Relaxed structures: Rh(001) on ZrO2(−111) (baddeleyite structure)

The metal film is strained to fit the substrate, and the learned potential PET-MAD placed it. DFT then relaxed the substrate's upper half and the film's two nearest planes, with the rest of the film rigid.

The substrate's slab alone (72 O and 36 Zr atoms), relaxed in r2SCAN+rVV10:
108
Lattice="-3.4999 6.5657 0 -16.7639 -6.5657 0 0 0 27.0048" pbc="T T F"
O -15.036 -4.994 5.5
O -11.781 1.572 5.5
O -5.027 1.572 5.5
O -12.062 -4.118 5.938
O -8.807 2.448 5.938
O -2.052 2.448 5.938
O -13.54 -0.765 6.017
O -6.785 -0.765 6.017
O -3.531 5.801 6.017
Zr -16.807 -5.068 6.373
O -16.651 -2.932 6.358
O -9.896 -2.932 6.358
Zr -13.553 1.498 6.373
Zr -6.798 1.498 6.373
O -6.641 3.634 6.358
Zr -18.663 -2.159 6.643
Zr -11.909 -2.158 6.643
Zr -8.654 4.407 6.643
O -17.293 -0.566 6.698
O -10.539 -0.566 6.698
O -3.784 -0.566 6.698
Zr -13.665 -5.064 6.938
Zr -15.328 -1.451 6.913
Zr -8.573 -1.451 6.913
Zr -10.41 1.501 6.938
Zr -3.656 1.501 6.938
Zr -5.319 5.115 6.913
O -13.868 -2.895 7.44
O -10.614 3.671 7.44
O -3.859 3.671 7.44
O -15.164 0.525 7.634
O -8.409 0.525 7.634
O -1.655 0.525 7.634
O -15.634 -5.116 7.989
O -12.379 1.45 7.989
O -5.624 1.45 7.989
O -18.417 -2.476 8.623
O -11.662 -2.476 8.623
O -8.408 4.09 8.623
O -15.614 -1.76 9.001
O -8.859 -1.76 9.001
O -5.605 4.805 9.001
O -13.394 -4.858 9.226
O -10.139 1.708 9.226
O -3.384 1.708 9.226
Zr -13.639 -2.649 9.546
Zr -6.884 -2.649 9.546
Zr -3.63 3.917 9.546
O -13.421 -0.604 9.635
O -6.667 -0.604 9.635
O -3.412 5.962 9.635
Zr -15.389 0.289 9.808
Zr -8.634 0.289 9.808
Zr -1.88 0.289 9.808
Zr -15.375 -5.611 9.969
Zr -12.12 0.954 9.969
Zr -5.365 0.954 9.969
O -17.344 -4.694 10.137
O -14.09 1.872 10.137
O -7.335 1.872 10.137
Zr -17.142 -2.643 10.245
Zr -10.387 -2.643 10.245
Zr -7.132 3.922 10.245
O -17.346 -0.462 10.552
O -10.591 -0.462 10.552
O -3.837 -0.462 10.552
O -15.15 -3.553 10.78
O -11.896 3.013 10.78
O -5.141 3.013 10.78
O -12.351 -2.826 11.163
O -9.097 3.739 11.163
O -2.342 3.739 11.163
O -15.123 -0.193 11.793
O -8.368 -0.193 11.793
O -1.614 -0.193 11.793
O -15.589 -5.844 12.14
O -12.335 0.722 12.14
O -5.58 0.722 12.14
O -16.896 -2.414 12.352
O -10.141 -2.414 12.352
O -6.887 4.152 12.352
Zr -15.429 -3.862 12.861
Zr -17.088 -0.248 12.851
Zr -10.333 -0.248 12.851
Zr -3.579 -0.248 12.851
Zr -12.174 2.703 12.861
Zr -5.42 2.703 12.861
O -13.465 -4.746 13.087
Zr -12.097 -3.151 13.143
O -10.211 1.82 13.087
O -3.456 1.82 13.087
Zr -8.842 3.414 13.143
Zr -2.088 3.414 13.143
O -14.11 -2.38 13.422
O -7.355 -2.38 13.422
Zr -13.947 -0.242 13.407
Zr -7.192 -0.242 13.407
O -4.1 4.186 13.422
Zr -3.937 6.323 13.407
O -17.215 -4.553 13.759
O -13.961 2.013 13.759
O -7.206 2.013 13.759
O -18.699 -1.191 13.851
O -11.944 -1.191 13.851
O -5.189 -1.191 13.851
O -15.719 -0.316 14.286
O -8.964 -0.316 14.286
O -2.21 -0.316 14.286

The strained film alone (72 Rh atoms), relaxed in r2SCAN+rVV10:
72
Lattice="-3.4999 6.5657 0 -16.7639 -6.5657 0 0 0 27.0048" pbc="T T F"
Rh -16.738 -5.865 16.586
Rh -13.207 -4.041 16.586
Rh -15.847 -3.312 16.586
Rh -18.488 -2.582 16.586
Rh -9.676 -2.217 16.586
Rh -12.316 -1.488 16.586
Rh -3.505 -1.123 16.586
Rh -14.957 -0.758 16.586
Rh -6.145 -0.394 16.586
Rh -17.597 -0.029 16.586
Rh -8.786 0.336 16.586
Rh -11.426 1.065 16.586
Rh -2.614 1.43 16.586
Rh -14.066 1.795 16.586
Rh -5.255 2.16 16.586
Rh -7.895 2.889 16.586
Rh -10.536 3.619 16.586
Rh -4.364 4.713 16.586
Rh -14.977 -4.952 18.382
Rh -17.617 -4.223 18.382
Rh -11.446 -3.129 18.382
Rh -14.086 -2.399 18.382
Rh -5.274 -2.034 18.382
Rh -16.727 -1.67 18.382
Rh -7.915 -1.305 18.382
Rh -19.367 -0.94 18.382
Rh -10.555 -0.575 18.382
Rh -1.744 -0.211 18.382
Rh -13.196 0.154 18.382
Rh -4.384 0.519 18.382
Rh -15.836 0.884 18.382
Rh -7.024 1.248 18.382
Rh -9.665 1.978 18.382
Rh -12.305 2.707 18.382
Rh -3.494 3.072 18.382
Rh -6.134 3.802 18.382
Rh -16.743 -5.865 20.258
Rh -13.212 -4.041 20.258
Rh -15.852 -3.311 20.258
Rh -18.493 -2.582 20.258
Rh -9.681 -2.217 20.258
Rh -12.322 -1.487 20.258
Rh -3.51 -1.123 20.258
Rh -14.962 -0.758 20.258
Rh -6.15 -0.393 20.258
Rh -17.602 -0.029 20.258
Rh -8.791 0.336 20.258
Rh -11.431 1.066 20.258
Rh -2.619 1.431 20.258
Rh -14.072 1.795 20.258
Rh -5.26 2.16 20.258
Rh -7.9 2.89 20.258
Rh -10.541 3.619 20.258
Rh -4.369 4.713 20.258
Rh -14.977 -4.953 22.152
Rh -17.618 -4.223 22.152
Rh -11.447 -3.129 22.152
Rh -14.087 -2.399 22.152
Rh -5.275 -2.035 22.152
Rh -16.727 -1.67 22.152
Rh -7.916 -1.305 22.152
Rh -19.368 -0.94 22.152
Rh -10.556 -0.576 22.152
Rh -1.744 -0.211 22.152
Rh -13.197 0.154 22.152
Rh -4.385 0.519 22.152
Rh -15.837 0.883 22.152
Rh -7.025 1.248 22.152
Rh -9.666 1.978 22.152
Rh -12.306 2.707 22.152
Rh -3.494 3.072 22.152
Rh -6.135 3.801 22.152
